Relaxed surfaces of TiC2N4 (Pbcn)

Miller indices refer to the conventional cell with roughly a = 9.3 Å, b = 6.9 Å, c = 5.5 Å. A slab's termination, or an adsorbate's site, needn't be the most stable one. Unless it was free, the lattice is the bulk crystal's, which may come from another functional.

A (010) slab (16 C, 32 N and 8 Ti atoms), relaxed in r2SCAN+rVV10:
56
Lattice="5.491 0 0 0 9.2911 0 0 0 28.2428" pbc="T T F"
N 2.504 3.442 7.452
N 0.241 5.849 7.452
C 3.003 2.381 7.823
C 5.233 6.91 7.823
N 3.483 1.327 8.172
N 4.754 7.964 8.172
Ti 1.373 4.646 8.372
Ti 4.118 0 9.429
N 0.354 3.505 9.509
N 2.392 5.786 9.509
C 0.357 2.309 9.671
C 2.389 6.982 9.671
N 0.321 1.097 9.859
N 2.424 8.194 9.859
N 3.078 1.082 10.999
N 5.158 8.21 10.999
Ti 1.373 0 11.359
C 3.316 2.203 11.467
C 4.921 7.088 11.467
N 3.53 3.297 11.908
N 4.707 5.995 11.908
N 0.804 1.337 12.67
N 1.941 7.954 12.67
C 0.589 2.437 13.092
C 2.156 6.854 13.092
Ti 4.118 4.646 13.203
N 0.344 3.567 13.532
N 2.401 5.724 13.532
N 3.09 3.567 14.711
N 5.147 5.724 14.711
Ti 1.373 4.646 15.039
C 3.335 2.437 15.151
C 4.902 6.854 15.151
N 3.55 1.337 15.573
N 4.687 7.954 15.573
N 0.784 3.297 16.335
N 1.961 5.995 16.335
C 0.57 2.203 16.775
C 2.175 7.088 16.775
Ti 4.118 0 16.884
N 0.333 1.082 17.244
N 2.413 8.21 17.244
N 3.067 1.097 18.383
N 5.17 8.194 18.383
C 3.102 2.309 18.571
C 5.134 6.982 18.571
N 3.099 3.505 18.734
N 5.137 5.786 18.734
Ti 1.373 0 18.814
Ti 4.118 4.646 19.871
N 0.737 1.327 20.071
N 2.008 7.964 20.071
C 0.258 2.381 20.42
C 2.488 6.91 20.42
N 5.25 3.442 20.79
N 2.987 5.849 20.79
